Relaxed structures: Zn0.1875Cd0.8125Se/Zn0.125Cd0.5Mg0.375S0.625Se0.375 on Zn0.25Cd0.75Se(001)

Each layer is strained to the substrate's lattice, and an alloy is one quasirandom cell.

Bulk Zn0.125Cd0.5Mg0.375S0.625Se0.375, strained in its (001) plane (8 Cd, 6 Mg, 10 S, 6 Se and 2 Zn atoms), relaxed in r2SCAN+rVV10:
32
Lattice="8.4825 0 0 0 8.4825 0 0 0 11.0665" pbc="T T T"
Cd 0.024 8.4 0.589
Mg 4.217 8.395 0.581
Zn 4.302 4.342 0.681
Cd 8.435 4.318 0.7
S 6.235 4.269 2.026
Se 6.307 8.467 2.031
Se 2.247 4.326 2.084
Se 2.177 8.403 2.103
Cd 6.299 2.176 3.5
Cd 6.299 6.318 3.547
Cd 2.182 2.121 3.556
Mg 2.167 6.371 3.631
S 0.03 6.341 4.822
S 8.463 2.139 4.867
S 4.205 6.414 5.004
S 4.265 2.053 5.056
Mg 4.243 4.252 6.236
Zn 4.292 8.453 6.226
Cd 8.442 8.466 6.239
Cd 0.011 4.256 6.282
S 2.201 4.268 7.597
S 6.293 4.328 7.559
Se 2.247 8.448 7.626
S 6.233 8.405 7.555
Cd 6.281 2.131 8.857
Mg 2.19 2.206 8.889
Mg 6.308 6.355 8.944
Mg 2.169 6.261 9.023
Se 0.037 2.149 10.25
S 8.461 6.328 10.172
S 4.263 6.272 10.369
Se 4.196 2.218 10.466

A superlattice of the two layers (33 Cd, 8 Mg, 15 S, 33 Se and 7 Zn atoms), relaxed in r2SCAN:
96
Lattice="8.4825 0 0 0 8.4825 0 0 0 34.8338" pbc="T T T"
Zn 8.471 0.005 0.693
Cd 8.48 4.232 0.702
Cd 4.242 0.008 0.803
Cd 4.228 4.241 0.82
Se 1.965 0.008 2.172
Se 6.506 8.48 2.178
Se 2.07 4.237 2.31
Se 6.396 4.244 2.295
Cd 2.026 2.079 3.814
Cd 6.449 2.086 3.801
Cd 2.024 6.405 3.8
Cd 6.449 6.397 3.807
Se 4.241 2.112 5.243
Se 4.236 6.37 5.238
Se 8.475 2.119 5.501
Se 8.48 6.364 5.498
Zn 8.48 -0.001 6.802
Cd 4.24 4.242 6.802
Zn 8.48 4.242 6.814
Cd 4.241 8.481 6.801
Se 1.998 4.243 8.239
Se 6.482 4.243 8.242
Se 2.003 8.481 8.204
Se 6.477 8.481 8.206
Cd 2.039 2.101 9.791
Cd 6.45 2.1 9.794
Cd 2.039 6.382 9.796
Cd 6.449 6.383 9.799
Se 4.243 2.109 11.236
Se 4.243 6.377 11.243
Se 0.005 1.997 11.475
Se 0.005 6.486 11.481
Cd 4.242 0.005 12.831
Cd 4.251 4.241 12.778
Zn 0.011 0.003 12.929
Cd 0.003 4.239 12.878
Se 2.05 0.005 14.333
Se 6.445 0.009 14.316
Se 2.163 4.239 14.372
Se 6.333 4.235 14.379
Cd 2.165 2.125 15.931
Cd 6.338 2.11 15.932
Cd 2.161 6.361 15.919
Cd 6.343 6.376 15.904
Se 0.01 2.146 17.441
Se 0.004 6.338 17.428
Se 4.26 6.298 17.537
Se 4.252 2.196 17.556
Mg 4.24 0.003 18.885
Zn 4.303 4.254 18.948
Cd 0.032 8.48 18.948
Cd 8.453 4.245 19.036
S 6.224 4.233 20.317
Se 6.302 0.01 20.36
Se 2.275 4.29 20.381
Se 2.21 8.434 20.413
Cd 6.293 2.181 21.844
Cd 6.291 6.304 21.816
Cd 2.193 2.121 21.901
Mg 2.175 6.367 21.889
S 0.036 6.335 23.079
S 8.466 2.139 23.188
S 4.197 6.407 23.279
S 4.268 2.06 23.394
Mg 4.238 4.269 24.533
Zn 4.291 8.437 24.518
Cd 8.442 8.443 24.527
Cd 0.014 4.274 24.573
S 6.289 4.331 25.838
S 6.231 8.382 25.843
S 2.204 4.274 25.888
Se 2.247 8.443 25.914
Cd 6.259 2.123 27.12
Mg 2.191 2.205 27.162
Mg 6.296 6.337 27.232
Mg 2.177 6.264 27.302
S 8.46 6.331 28.406
Se 0.028 2.145 28.487
Se 4.187 2.221 28.748
S 4.26 6.266 28.65
Cd 0.026 8.398 29.886
Mg 4.222 8.392 29.911
Zn 4.293 4.344 30.047
Cd 8.419 4.32 29.982
Se 6.317 8.458 31.332
Se 2.193 4.343 31.403
S 6.258 4.28 31.36
Se 2.17 8.386 31.403
Cd 2.114 2.117 32.83
Cd 6.348 2.163 32.798
Cd 6.348 6.335 32.88
Mg 2.109 6.378 32.957
S 8.462 2.006 34.243
S 4.244 2.135 34.233
S 4.188 6.356 34.238
S 0.025 6.473 34.255
